Relaxed surfaces of Nd2ZnPtO6 (P21/c)

Miller indices refer to the conventional cell with roughly a = 5.5 Å, b = 5.8 Å, c = 9.6 Å, beta = 124.7°. A slab's termination, or an adsorbate's site, needn't be the most stable one. Unless it was free, the lattice is the bulk crystal's, which may come from another functional.

A (11-3) slab with OH added as an adsorbate (HNd12O37Pt6Zn6, net moment 1 μB), relaxed in r2SCAN with the first 20 atoms held:
62
Lattice="7.9486 0 0 0.4253 11.1429 0 0 0 23.4538" pbc="T T F"
O 3.899 1.964 6.689
O 7.944 3.709 6.674
O 4.102 7.427 6.695
O 0.568 9.362 6.799
O 6.013 0.308 7.18
Nd 6.064 2.722 7.499
Nd 1.891 2.771 7.595
Zn 8.109 5.406 7.631
Pt 4.091 0.275 7.703
O 2.333 5.172 7.737
Pt 4.3 5.795 7.72
Nd 6.587 8.542 7.771
Nd 2.455 8.628 7.835
Zn 8.357 11.043 7.774
O 6.286 6.233 7.87
O 2.049 0.197 8.102
O 4.643 9.589 8.689
O 7.714 1.706 8.834
O 0.774 7.243 8.815
O 4.715 4.069 8.887
O 4.045 6.674 9.449
O 7.767 9.942 9.372
O 4.376 1.076 9.458
O 7.954 4.537 9.486
O 2.173 2.886 9.923
Nd 2.133 5.399 10.18
O 2.373 8.959 10.345
Nd 6.048 5.497 10.39
Pt 0.222 2.82 10.497
Zn 4.184 2.839 10.495
Pt 0.424 8.398 10.468
Zn 4.403 8.438 10.484
Nd 2.371 0.143 10.551
O 6.422 7.837 10.587
Nd 6.242 0.231 10.784
O 6.209 2.765 11.049
O 0.44 1.086 11.462
O 4.032 4.617 11.499
O 1.022 6.842 11.567
O 4.826 10.089 11.573
O 3.62 1.608 12.114
O 8.039 9.558 12.146
O 0.687 3.92 12.169
O 4.111 7.278 12.282
O 6.313 5.525 12.815
Nd 6.326 8.181 13.055
Nd 2.132 8.277 13.148
O 2.516 10.599 13.061
O 6 0.563 13.196
Pt 4.273 5.447 13.243
Zn 0.436 5.736 13.169
Zn 0.303 0.324 13.326
Pt 4.474 11.105 13.27
Nd 6.48 2.916 13.388
Nd 2.364 2.933 13.666
O 2.369 5.412 13.816
O 8.191 7.435 14.131
O 0.387 1.968 14.342
O 4.521 3.82 14.291
O 4.721 9.482 14.261
O 3.632 1.116 14.867
H 3.351 0.515 15.565

A (11-3) slab with O added as an adsorbate (Nd12O37Pt6Zn6), relaxed in r2SCAN with the first 20 atoms held:
61
Lattice="7.9486 0 0 0.4253 11.1429 0 0 0 23.4538" pbc="T T F"
O 3.899 1.964 6.689
O 7.944 3.709 6.674
O 4.102 7.427 6.695
O 0.568 9.362 6.799
O 6.013 0.308 7.18
Nd 6.064 2.722 7.499
Nd 1.891 2.771 7.595
Zn 8.109 5.406 7.631
Pt 4.091 0.275 7.703
O 2.333 5.172 7.737
Pt 4.3 5.795 7.72
Nd 6.587 8.542 7.771
Nd 2.455 8.628 7.835
Zn 8.357 11.043 7.774
O 6.286 6.233 7.87
O 2.049 0.197 8.102
O 4.643 9.589 8.689
O 7.714 1.706 8.834
O 0.774 7.243 8.815
O 4.715 4.069 8.887
O 7.759 9.961 9.38
O 4.38 1.046 9.466
O 7.936 4.543 9.476
O 4.055 6.655 9.452
O 2.173 2.9 9.916
Nd 2.123 5.422 10.181
O 2.38 8.955 10.343
Nd 6.029 5.499 10.4
Pt 0.221 2.828 10.477
Zn 4.197 2.82 10.461
Pt 0.417 8.412 10.482
Zn 4.404 8.414 10.462
Nd 2.359 0.131 10.557
O 6.415 7.856 10.615
Nd 6.268 0.241 10.818
O 6.216 2.774 11.041
O 0.462 1.105 11.472
O 3.987 4.55 11.514
O 1.004 6.846 11.563
O 4.793 10.099 11.612
O 3.627 1.583 12.051
O 0.667 3.968 12.121
O 4.119 7.196 12.167
O 8.025 9.579 12.167
O 6.32 5.498 12.826
Nd 6.311 8.119 13.118
O 6.063 0.625 13.238
Pt 4.285 5.422 13.223
Zn 0.443 5.759 13.161
Nd 2.182 8.25 13.192
O 2.581 10.582 13.152
Zn 0.346 0.303 13.341
Pt 4.552 11.142 13.29
Nd 6.53 2.958 13.372
Nd 2.345 2.992 13.457
O 2.368 5.409 13.75
O 8.19 7.416 14.143
O 0.48 1.999 14.292
O 4.499 3.735 14.257
O 4.342 8.554 14.527
O 5.087 9.765 14.566

A (11-3) slab with O added as an adsorbate (Nd12O37Pt6Zn6), relaxed in r2SCAN with the first 20 atoms held:
61
Lattice="7.9486 0 0 0.4253 11.1429 0 0 0 23.4538" pbc="T T F"
O 3.899 1.964 6.689
O 7.944 3.709 6.674
O 4.102 7.427 6.695
O 0.568 9.362 6.799
O 6.013 0.308 7.18
Nd 6.064 2.722 7.499
Nd 1.891 2.771 7.595
Zn 8.109 5.406 7.631
Pt 4.091 0.275 7.703
O 2.333 5.172 7.737
Pt 4.3 5.795 7.72
Nd 6.587 8.542 7.771
Nd 2.455 8.628 7.835
Zn 8.357 11.043 7.774
O 6.286 6.233 7.87
O 2.049 0.197 8.102
O 4.643 9.589 8.689
O 7.714 1.706 8.834
O 0.774 7.243 8.815
O 4.715 4.069 8.887
O 4.379 1.085 9.447
O 4.044 6.683 9.446
O 7.755 9.944 9.37
O 7.945 4.544 9.483
O 2.166 2.891 9.921
Nd 2.12 5.409 10.186
Nd 6.049 5.51 10.398
O 2.365 8.977 10.351
Pt 0.214 2.83 10.501
Zn 4.187 2.85 10.48
Pt 0.423 8.404 10.463
Zn 4.405 8.469 10.482
Nd 2.36 0.172 10.563
O 6.419 7.856 10.591
Nd 6.238 0.234 10.796
O 6.21 2.771 11.074
O 0.431 1.105 11.483
O 4.031 4.624 11.494
O 1.025 6.866 11.569
O 4.77 10.137 11.577
O 3.652 1.63 12.064
O 0.693 3.955 12.14
O 8.053 9.554 12.122
O 4.095 7.293 12.247
O 6.292 5.581 12.817
Nd 6.331 8.213 13.062
O 2.487 10.679 13.135
O 6.064 0.488 13.208
Pt 4.249 5.481 13.222
Zn 0.421 5.758 13.161
Nd 2.154 8.339 13.159
Pt 4.042 0.002 13.334
Zn 0.274 0.376 13.369
Nd 6.373 2.854 13.435
Nd 2.329 2.955 13.658
O 2.351 5.432 13.794
O 8.196 7.464 14.122
O 4.627 9.458 14.165
O 4.481 3.904 14.324
O 0.35 2.049 14.351
O 3.884 1.294 14.643

A (11-3) slab with O added as an adsorbate (Nd12O37Pt6Zn6, net moment 2 μB), relaxed in r2SCAN with the first 20 atoms held:
61
Lattice="7.9486 0 0 0.4253 11.1429 0 0 0 23.4538" pbc="T T F"
O 3.899 1.964 6.689
O 7.944 3.709 6.674
O 4.102 7.427 6.695
O 0.568 9.362 6.799
O 6.013 0.308 7.18
Nd 6.064 2.722 7.499
Nd 1.891 2.771 7.595
Zn 8.109 5.406 7.631
Pt 4.091 0.275 7.703
O 2.333 5.172 7.737
Pt 4.3 5.795 7.72
Nd 6.587 8.542 7.771
Nd 2.455 8.628 7.835
Zn 8.357 11.043 7.774
O 6.286 6.233 7.87
O 2.049 0.197 8.102
O 4.643 9.589 8.689
O 7.714 1.706 8.834
O 0.774 7.243 8.815
O 4.715 4.069 8.887
O 4.051 6.671 9.45
O 7.768 9.941 9.376
O 4.361 1.068 9.46
O 7.947 4.537 9.491
O 2.163 2.886 9.924
Nd 2.132 5.402 10.175
O 2.383 8.952 10.336
Nd 6.039 5.505 10.396
Nd 2.34 0.142 10.547
Pt 0.211 2.813 10.495
Zn 4.179 2.835 10.482
Pt 0.432 8.397 10.477
Zn 4.407 8.443 10.488
O 6.424 7.849 10.609
Nd 6.216 0.208 10.781
O 6.199 2.74 11.042
O 0.406 1.073 11.458
O 4.02 4.599 11.498
O 1.039 6.84 11.572
O 4.769 10.114 11.606
O 3.603 1.597 12.092
O 0.672 3.911 12.17
O 8.041 9.555 12.158
O 4.144 7.236 12.262
O 6.324 5.477 12.822
Nd 6.335 8.181 13.082
O 2.499 10.56 13.056
O 5.98 0.498 13.208
Pt 4.29 5.413 13.245
Zn 0.435 5.727 13.162
Nd 2.182 8.231 13.181
Zn 0.277 0.267 13.314
Pt 4.427 11.105 13.321
Nd 6.487 2.889 13.369
Nd 2.354 2.945 13.629
O 2.378 5.404 13.804
O 8.197 7.413 14.134
O 4.67 9.416 14.205
O 0.401 1.929 14.297
O 4.529 3.781 14.302
O 3.601 1.048 14.742

A (11-3) slab with O2H added as an adsorbate (HNd12O38Pt6Zn6, net moment 1 μB), relaxed in r2SCAN with the first 20 atoms held:
63
Lattice="7.9486 0 0 0.4253 11.1429 0 0 0 23.4538" pbc="T T F"
O 3.899 1.964 6.689
O 7.944 3.709 6.674
O 4.102 7.427 6.695
O 0.568 9.362 6.799
O 6.013 0.308 7.18
Nd 6.064 2.722 7.499
Nd 1.891 2.771 7.595
Zn 8.109 5.406 7.631
Pt 4.091 0.275 7.703
O 2.333 5.172 7.737
Pt 4.3 5.795 7.72
Nd 6.587 8.542 7.771
Nd 2.455 8.628 7.835
Zn 8.357 11.043 7.774
O 6.286 6.233 7.87
O 2.049 0.197 8.102
O 4.643 9.589 8.689
O 7.714 1.706 8.834
O 0.774 7.243 8.815
O 4.715 4.069 8.887
O 4.045 6.674 9.449
O 7.759 9.951 9.373
O 4.372 1.064 9.466
O 7.947 4.532 9.477
O 2.175 2.885 9.928
Nd 2.127 5.405 10.172
Nd 6.043 5.497 10.385
O 2.371 8.957 10.361
Pt 0.219 2.818 10.49
Zn 4.189 2.842 10.48
Pt 0.417 8.4 10.462
Zn 4.404 8.445 10.482
Nd 2.367 0.139 10.568
O 6.416 7.839 10.577
Nd 6.238 0.223 10.807
O 6.206 2.766 11.041
O 0.44 1.09 11.471
O 4.016 4.616 11.505
O 1.003 6.835 11.555
O 4.816 10.083 11.611
O 3.614 1.622 12.125
O 8.034 9.555 12.139
O 0.676 3.944 12.152
O 4.127 7.282 12.289
O 6.314 5.534 12.815
Nd 6.342 8.165 13.04
Nd 2.129 8.28 13.124
O 2.507 10.596 13.12
O 6.028 0.577 13.219
Pt 4.282 5.447 13.247
Zn 0.435 5.747 13.167
Pt 4.039 0.009 13.292
Zn 0.302 0.341 13.348
Nd 6.486 2.928 13.375
Nd 2.336 3.001 13.605
O 2.368 5.423 13.802
O 8.187 7.44 14.127
O 0.415 2.014 14.328
O 4.514 3.8 14.291
O 4.761 9.437 14.378
O 3.639 1.086 14.94
H 4.745 9.768 15.29
O 3.66 0.422 16.053

A (11-3) slab with O2H added as an adsorbate (HNd12O38Pt6Zn6, net moment 1 μB), relaxed in r2SCAN with the first 20 atoms held:
63
Lattice="7.9486 0 0 0.4253 11.1429 0 0 0 23.4538" pbc="T T F"
O 3.899 1.964 6.689
O 7.944 3.709 6.674
O 4.102 7.427 6.695
O 0.568 9.362 6.799
O 6.013 0.308 7.18
Nd 6.064 2.722 7.499
Nd 1.891 2.771 7.595
Zn 8.109 5.406 7.631
Pt 4.091 0.275 7.703
O 2.333 5.172 7.737
Pt 4.3 5.795 7.72
Nd 6.587 8.542 7.771
Nd 2.455 8.628 7.835
Zn 8.357 11.043 7.774
O 6.286 6.233 7.87
O 2.049 0.197 8.102
O 4.643 9.589 8.689
O 7.714 1.706 8.834
O 0.774 7.243 8.815
O 4.715 4.069 8.887
O 4.04 6.674 9.449
O 7.763 9.948 9.368
O 4.37 1.079 9.458
O 7.94 4.538 9.481
O 2.17 2.883 9.937
Nd 2.118 5.411 10.18
Nd 6.038 5.505 10.392
O 2.365 8.976 10.358
Pt 0.209 2.823 10.493
Zn 4.187 2.843 10.484
Pt 0.422 8.403 10.463
Zn 4.396 8.443 10.479
Nd 2.367 0.16 10.565
O 6.416 7.851 10.583
Nd 6.234 0.218 10.778
O 6.2 2.756 11.044
O 0.436 1.092 11.467
O 4.013 4.611 11.502
O 1.012 6.853 11.566
O 4.741 10.127 11.567
O 0.648 3.958 12.141
O 8.05 9.554 12.131
O 3.683 1.617 12.168
O 4.11 7.271 12.241
O 6.293 5.534 12.826
Nd 6.345 8.176 13.055
Nd 2.162 8.305 13.149
O 6.061 0.477 13.187
Pt 4.253 5.46 13.238
Zn 0.413 5.76 13.166
O 2.501 10.645 13.192
Zn 0.258 0.335 13.33
Pt 4.508 11.081 13.318
Nd 6.381 2.888 13.388
Nd 2.293 2.993 13.584
O 2.341 5.427 13.783
O 8.206 7.457 14.134
O 4.662 9.375 14.195
O 0.325 2.018 14.307
O 4.455 3.844 14.308
O 4.16 1.001 14.971
O 2.892 1.443 15.498
H 2.387 0.624 15.624

A (11-3) slab with O2H added as an adsorbate (HNd12O38Pt6Zn6, net moment 1 μB), relaxed in r2SCAN with the first 20 atoms held:
63
Lattice="7.9486 0 0 0.4253 11.1429 0 0 0 23.4538" pbc="T T F"
O 3.899 1.964 6.689
O 7.944 3.709 6.674
O 4.102 7.427 6.695
O 0.568 9.362 6.799
O 6.013 0.308 7.18
Nd 6.064 2.722 7.499
Nd 1.891 2.771 7.595
Zn 8.109 5.406 7.631
Pt 4.091 0.275 7.703
O 2.333 5.172 7.737
Pt 4.3 5.795 7.72
Nd 6.587 8.542 7.771
Nd 2.455 8.628 7.835
Zn 8.357 11.043 7.774
O 6.286 6.233 7.87
O 2.049 0.197 8.102
O 4.643 9.589 8.689
O 7.714 1.706 8.834
O 0.774 7.243 8.815
O 4.715 4.069 8.887
O 4.042 6.675 9.448
O 7.766 9.944 9.368
O 4.375 1.083 9.455
O 7.941 4.54 9.485
O 2.167 2.887 9.927
Nd 2.119 5.408 10.18
O 2.368 8.972 10.34
Nd 6.042 5.503 10.398
Pt 0.212 2.825 10.5
Zn 4.189 2.847 10.493
Pt 0.425 8.4 10.464
Zn 4.397 8.444 10.479
Nd 2.365 0.159 10.557
O 6.419 7.848 10.583
Nd 6.244 0.23 10.776
O 6.204 2.761 11.071
O 0.439 1.095 11.47
O 4.014 4.624 11.496
O 1.017 6.853 11.57
O 4.778 10.122 11.565
O 3.653 1.629 12.132
O 8.054 9.551 12.134
O 0.676 3.943 12.152
O 4.106 7.295 12.252
O 6.294 5.545 12.823
Nd 6.339 8.188 13.055
O 2.506 10.623 13.1
O 6.05 0.482 13.177
Pt 4.251 5.473 13.232
Zn 0.41 5.749 13.164
Nd 2.147 8.297 13.159
Zn 0.29 0.33 13.331
Pt 4.483 11.102 13.281
Nd 6.394 2.861 13.436
Nd 2.315 2.974 13.617
O 2.342 5.426 13.791
O 8.19 7.448 14.137
O 4.702 9.436 14.221
O 0.37 1.991 14.341
O 4.458 3.858 14.288
O 3.714 1.086 14.886
O 4.942 1.536 15.502
H 5.327 0.696 15.798

A (11-3) slab with O2H added as an adsorbate (HNd12O38Pt6Zn6, net moment 1 μB), relaxed in r2SCAN with the first 20 atoms held:
63
Lattice="7.9486 0 0 0.4253 11.1429 0 0 0 23.4538" pbc="T T F"
O 3.899 1.964 6.689
O 7.944 3.709 6.674
O 4.102 7.427 6.695
O 0.568 9.362 6.799
O 6.013 0.308 7.18
Nd 6.064 2.722 7.499
Nd 1.891 2.771 7.595
Zn 8.109 5.406 7.631
Pt 4.091 0.275 7.703
O 2.333 5.172 7.737
Pt 4.3 5.795 7.72
Nd 6.587 8.542 7.771
Nd 2.455 8.628 7.835
Zn 8.357 11.043 7.774
O 6.286 6.233 7.87
O 2.049 0.197 8.102
O 4.643 9.589 8.689
O 7.714 1.706 8.834
O 0.774 7.243 8.815
O 4.715 4.069 8.887
O 7.767 9.945 9.371
O 4.361 1.07 9.459
O 7.937 4.547 9.478
O 4.05 6.664 9.456
O 2.166 2.898 9.932
Nd 2.119 5.414 10.18
Nd 6.037 5.499 10.408
O 2.376 8.959 10.351
Pt 0.207 2.829 10.484
Zn 4.184 2.842 10.472
Pt 0.425 8.399 10.469
Zn 4.405 8.442 10.48
Nd 2.354 0.146 10.561
O 6.417 7.845 10.598
Nd 6.235 0.226 10.777
O 6.199 2.764 11.032
O 0.432 1.106 11.47
O 4.003 4.596 11.532
O 1.021 6.851 11.577
O 4.783 10.113 11.587
O 3.661 1.602 12.099
O 0.635 3.966 12.133
O 8.049 9.557 12.138
O 4.118 7.264 12.282
O 6.293 5.529 12.843
Nd 6.339 8.199 13.07
O 2.493 10.628 13.097
O 6.041 0.502 13.177
Zn 0.415 5.766 13.177
Nd 2.155 8.303 13.163
Zn 0.262 0.317 13.342
Pt 4.254 5.457 13.263
Pt 4.472 11.103 13.299
Nd 6.441 2.883 13.371
Nd 2.297 2.968 13.524
O 2.341 5.406 13.802
O 8.194 7.461 14.14
O 4.661 9.429 14.21
O 0.383 2.012 14.294
O 4.466 3.791 14.303
O 3.618 1.106 14.851
H 4.591 2.553 15.525
O 4.763 1.58 15.574

A (11-3) slab with OH added as an adsorbate (HNd12O37Pt6Zn6, net moment 1 μB), relaxed in r2SCAN with the first 20 atoms held:
62
Lattice="7.9486 0 0 0.4253 11.1429 0 0 0 23.4538" pbc="T T F"
O 3.899 1.964 6.689
O 7.944 3.709 6.674
O 4.102 7.427 6.695
O 0.568 9.362 6.799
O 6.013 0.308 7.18
Nd 6.064 2.722 7.499
Nd 1.891 2.771 7.595
Zn 8.109 5.406 7.631
Pt 4.091 0.275 7.703
O 2.333 5.172 7.737
Pt 4.3 5.795 7.72
Nd 6.587 8.542 7.771
Nd 2.455 8.628 7.835
Zn 8.357 11.043 7.774
O 6.286 6.233 7.87
O 2.049 0.197 8.102
O 4.643 9.589 8.689
O 7.714 1.706 8.834
O 0.774 7.243 8.815
O 4.715 4.069 8.887
O 4.403 1.08 9.449
O 7.756 9.944 9.376
O 7.933 4.547 9.489
O 4.051 6.655 9.456
O 2.167 2.866 9.903
Nd 2.134 5.395 10.202
O 2.393 8.97 10.292
Nd 5.996 5.475 10.407
Nd 2.372 0.137 10.513
Pt 0.225 2.826 10.474
Zn 4.19 2.836 10.497
Pt 0.439 8.415 10.495
Zn 4.421 8.414 10.486
O 6.439 7.842 10.653
Nd 6.293 0.256 10.786
O 6.218 2.788 11.04
O 0.47 1.083 11.443
O 4.788 10.173 11.537
O 3.894 4.476 11.587
O 1.077 6.89 11.597
O 3.61 1.543 12.089
O 0.691 3.983 12.099
O 4.159 7.305 12.208
O 8.061 9.566 12.207
O 6.368 5.484 12.783
Zn 0.439 5.746 13.145
O 2.635 10.5 13.144
O 6.008 0.655 13.198
Pt 4.352 5.529 13.237
Nd 6.344 8.109 13.2
Zn 0.465 0.309 13.299
Nd 2.191 8.146 13.278
Pt 4.569 11.087 13.269
Nd 6.568 2.97 13.362
Nd 2.436 3.103 13.438
O 2.393 5.517 13.716
O 0.552 1.995 14.232
O 4.572 3.796 14.248
O 8.208 7.372 14.207
O 5.009 9.71 14.424
O 4.738 6.81 14.736
H 4.834 6.314 15.555

A (11-3) slab with O added as an adsorbate (Nd12O37Pt6Zn6), relaxed in r2SCAN with the first 20 atoms held:
61
Lattice="7.9486 0 0 0.4253 11.1429 0 0 0 23.4538" pbc="T T F"
O 3.899 1.964 6.689
O 7.944 3.709 6.674
O 4.102 7.427 6.695
O 0.568 9.362 6.799
O 6.013 0.308 7.18
Nd 6.064 2.722 7.499
Nd 1.891 2.771 7.595
Zn 8.109 5.406 7.631
Pt 4.091 0.275 7.703
O 2.333 5.172 7.737
Pt 4.3 5.795 7.72
Nd 6.587 8.542 7.771
Nd 2.455 8.628 7.835
Zn 8.357 11.043 7.774
O 6.286 6.233 7.87
O 2.049 0.197 8.102
O 4.643 9.589 8.689
O 7.714 1.706 8.834
O 0.774 7.243 8.815
O 4.715 4.069 8.887
O 4.047 6.65 9.443
O 7.748 9.924 9.371
O 4.352 1.079 9.454
O 7.92 4.58 9.507
O 2.141 2.909 9.91
Nd 2.116 5.439 10.225
O 2.38 8.974 10.234
Nd 5.968 5.484 10.444
Nd 2.316 0.125 10.521
Pt 0.198 2.841 10.469
Zn 4.16 2.834 10.485
Pt 0.44 8.423 10.518
Zn 4.398 8.415 10.475
O 6.448 7.826 10.678
Nd 6.248 0.234 10.786
O 6.195 2.77 11.035
O 0.428 1.111 11.452
O 4.733 10.154 11.487
O 3.902 4.473 11.591
O 1.137 6.955 11.661
O 3.586 1.563 12.071
O 0.63 3.975 12.12
O 4.163 7.149 12.082
O 7.922 9.636 12.126
O 6.356 5.457 12.852
O 2.534 10.398 13.055
O 5.949 0.573 13.227
Zn 0.445 5.799 13.159
Nd 6.336 8.096 13.217
Pt 4.468 11.02 13.212
Zn 0.348 0.159 13.263
Nd 6.568 2.871 13.345
Pt 4.334 5.466 13.299
Nd 2.331 3.005 13.405
Nd 2.466 8.044 13.545
O 2.367 5.403 13.752
O 0.504 1.879 14.21
O 4.522 3.769 14.202
O 0.33 7.438 14.212
O 4.731 9.458 14.264
O 4.545 6.822 14.574

A (11-3) slab with O added as an adsorbate (Nd12O37Pt6Zn6, net moment 2 μB), relaxed in r2SCAN with the first 20 atoms held:
61
Lattice="7.9486 0 0 0.4253 11.1429 0 0 0 23.4538" pbc="T T F"
O 3.899 1.964 6.689
O 7.944 3.709 6.674
O 4.102 7.427 6.695
O 0.568 9.362 6.799
O 6.013 0.308 7.18
Nd 6.064 2.722 7.499
Nd 1.891 2.771 7.595
Zn 8.109 5.406 7.631
Pt 4.091 0.275 7.703
O 2.333 5.172 7.737
Pt 4.3 5.795 7.72
Nd 6.587 8.542 7.771
Nd 2.455 8.628 7.835
Zn 8.357 11.043 7.774
O 6.286 6.233 7.87
O 2.049 0.197 8.102
O 4.643 9.589 8.689
O 7.714 1.706 8.834
O 0.774 7.243 8.815
O 4.715 4.069 8.887
O 4.369 1.085 9.45
O 4.043 6.651 9.446
O 7.753 9.903 9.367
O 7.928 4.581 9.51
O 2.151 2.907 9.902
Nd 2.123 5.423 10.228
O 2.38 8.984 10.22
Nd 5.966 5.474 10.44
Nd 2.341 0.136 10.525
Pt 0.212 2.84 10.471
Zn 4.173 2.832 10.494
Pt 0.446 8.42 10.517
Zn 4.394 8.417 10.474
O 6.456 7.819 10.671
Nd 6.256 0.244 10.787
O 6.211 2.774 11.04
O 0.44 1.1 11.445
O 4.751 10.149 11.491
O 3.907 4.473 11.583
O 1.146 6.993 11.66
O 3.611 1.559 12.061
O 0.666 3.986 12.11
O 4.188 7.188 12.11
O 7.926 9.616 12.082
O 6.387 5.471 12.841
Zn 0.478 5.801 13.147
O 2.541 10.382 13.074
O 5.988 0.548 13.213
Nd 6.337 8.108 13.207
Pt 4.48 11.009 13.214
Zn 0.388 0.189 13.273
Pt 4.365 5.472 13.29
Nd 6.574 2.869 13.353
Nd 2.381 3.02 13.404
Nd 2.586 8.044 13.639
O 2.396 5.424 13.742
O 0.536 1.902 14.208
O 4.551 3.756 14.211
O 0.372 7.454 14.179
O 4.723 9.421 14.27
O 4.615 6.787 14.62

A (11-3) slab with O2H added as an adsorbate (HNd12O38Pt6Zn6, net moment 1 μB), relaxed in r2SCAN with the first 20 atoms held:
63
Lattice="7.9486 0 0 0.4253 11.1429 0 0 0 23.4538" pbc="T T F"
O 3.899 1.964 6.689
O 7.944 3.709 6.674
O 4.102 7.427 6.695
O 0.568 9.362 6.799
O 6.013 0.308 7.18
Nd 6.064 2.722 7.499
Nd 1.891 2.771 7.595
Zn 8.109 5.406 7.631
Pt 4.091 0.275 7.703
O 2.333 5.172 7.737
Pt 4.3 5.795 7.72
Nd 6.587 8.542 7.771
Nd 2.455 8.628 7.835
Zn 8.357 11.043 7.774
O 6.286 6.233 7.87
O 2.049 0.197 8.102
O 4.643 9.589 8.689
O 7.714 1.706 8.834
O 0.774 7.243 8.815
O 4.715 4.069 8.887
O 7.769 9.936 9.386
O 4.381 1.081 9.451
O 7.934 4.555 9.489
O 4.045 6.659 9.454
O 2.168 2.89 9.907
Nd 2.129 5.401 10.184
O 2.404 8.948 10.306
Nd 5.995 5.478 10.389
Nd 2.359 0.14 10.537
Pt 0.224 2.83 10.474
Zn 4.186 2.845 10.514
Pt 0.451 8.4 10.496
Zn 4.411 8.406 10.473
O 6.437 7.841 10.633
Nd 6.263 0.253 10.777
O 6.218 2.753 11.037
O 0.449 1.095 11.449
O 4.786 10.137 11.523
O 3.897 4.546 11.612
O 1.111 6.886 11.619
O 3.64 1.574 12.062
O 0.724 3.974 12.113
O 8.092 9.531 12.2
O 4.211 7.261 12.289
O 6.363 5.322 12.723
Zn 0.408 5.727 13.093
Nd 6.289 8.268 13.135
O 2.544 10.491 13.073
O 6.041 0.49 13.215
Pt 4.492 11.018 13.242
Zn 0.354 0.248 13.299
Pt 4.418 5.456 13.306
Nd 2.219 8.171 13.291
Nd 6.548 2.861 13.377
Nd 2.404 3.015 13.437
O 2.48 5.504 13.781
O 0.536 1.94 14.241
O 4.537 3.689 14.227
O 8.107 7.287 14.236
O 4.677 9.429 14.309
O 5.214 6.52 14.792
H 7.08 6.47 15.157
O 6.281 5.87 15.432

A (11-3) slab with O2H added as an adsorbate (HNd12O38Pt6Zn6, net moment 1 μB), relaxed in r2SCAN with the first 20 atoms held:
63
Lattice="7.9486 0 0 0.4253 11.1429 0 0 0 23.4538" pbc="T T F"
O 3.899 1.964 6.689
O 7.944 3.709 6.674
O 4.102 7.427 6.695
O 0.568 9.362 6.799
O 6.013 0.308 7.18
Nd 6.064 2.722 7.499
Nd 1.891 2.771 7.595
Zn 8.109 5.406 7.631
Pt 4.091 0.275 7.703
O 2.333 5.172 7.737
Pt 4.3 5.795 7.72
Nd 6.587 8.542 7.771
Nd 2.455 8.628 7.835
Zn 8.357 11.043 7.774
O 6.286 6.233 7.87
O 2.049 0.197 8.102
O 4.643 9.589 8.689
O 7.714 1.706 8.834
O 0.774 7.243 8.815
O 4.715 4.069 8.887
O 7.756 9.956 9.371
O 4.361 1.079 9.454
O 7.924 4.563 9.486
O 4.042 6.65 9.455
O 2.15 2.896 9.927
Nd 2.123 5.41 10.211
O 2.387 8.967 10.315
Nd 6.001 5.486 10.43
Nd 2.336 0.155 10.537
Pt 0.194 2.837 10.47
Zn 4.178 2.849 10.49
Pt 0.431 8.417 10.479
Zn 4.406 8.413 10.461
O 6.421 7.848 10.601
Nd 6.256 0.252 10.779
O 6.196 2.772 11.029
O 0.437 1.119 11.464
O 4.757 10.142 11.526
O 3.975 4.537 11.575
O 1.052 6.891 11.595
O 3.655 1.578 12.073
O 0.573 3.972 12.118
O 8.022 9.601 12.142
O 4.15 7.23 12.223
O 6.301 5.528 12.87
Nd 6.368 8.16 13.116
O 2.531 10.571 13.089
O 6.019 0.542 13.228
Zn 0.416 5.8 13.184
Pt 4.506 11.047 13.238
Zn 0.281 0.26 13.307
Pt 4.26 5.488 13.301
Nd 2.25 8.248 13.255
Nd 6.49 2.927 13.352
Nd 2.29 2.982 13.395
O 2.296 5.327 13.673
O 4.455 3.751 14.21
O 0.317 7.485 14.163
O 0.427 1.962 14.252
O 4.733 9.432 14.268
O 4.146 6.601 14.926
O 5.378 7.189 15.374
H 5.07 8.111 15.528

A (11-3) slab with O2H added as an adsorbate (HNd12O38Pt6Zn6, net moment 1 μB), relaxed in r2SCAN with the first 20 atoms held:
63
Lattice="7.9486 0 0 0.4253 11.1429 0 0 0 23.4538" pbc="T T F"
O 3.899 1.964 6.689
O 7.944 3.709 6.674
O 4.102 7.427 6.695
O 0.568 9.362 6.799
O 6.013 0.308 7.18
Nd 6.064 2.722 7.499
Nd 1.891 2.771 7.595
Zn 8.109 5.406 7.631
Pt 4.091 0.275 7.703
O 2.333 5.172 7.737
Pt 4.3 5.795 7.72
Nd 6.587 8.542 7.771
Nd 2.455 8.628 7.835
Zn 8.357 11.043 7.774
O 6.286 6.233 7.87
O 2.049 0.197 8.102
O 4.643 9.589 8.689
O 7.714 1.706 8.834
O 0.774 7.243 8.815
O 4.715 4.069 8.887
O 7.758 9.94 9.38
O 4.37 1.084 9.451
O 7.918 4.564 9.487
O 4.053 6.65 9.461
O 2.149 2.882 9.918
Nd 2.126 5.406 10.196
O 2.394 8.959 10.339
Nd 5.991 5.479 10.442
Nd 2.348 0.163 10.539
Pt 0.198 2.835 10.462
Zn 4.177 2.852 10.483
Pt 0.433 8.4 10.495
Zn 4.427 8.419 10.452
O 6.422 7.837 10.653
Nd 6.251 0.242 10.772
O 6.202 2.77 11.021
O 0.435 1.118 11.464
O 4.749 10.151 11.504
O 3.904 4.506 11.592
O 1.083 6.875 11.607
O 3.691 1.611 12.085
O 0.591 3.97 12.117
O 8.024 9.572 12.163
O 4.173 7.205 12.282
O 6.338 5.473 12.867
O 2.522 10.585 13.074
O 6.047 0.511 13.224
Zn 0.46 5.806 13.206
Nd 6.348 8.185 13.191
Nd 2.242 8.281 13.234
Pt 4.503 11.028 13.236
Zn 0.266 0.232 13.299
Nd 6.546 2.885 13.316
Pt 4.315 5.483 13.312
Nd 2.294 2.989 13.356
O 2.351 5.329 13.768
O 0.45 1.967 14.22
O 0.313 7.484 14.188
O 4.677 9.41 14.265
O 4.511 3.732 14.435
O 4.726 6.528 14.983
H 4.548 4.184 15.31
O 4.802 5.802 16.058
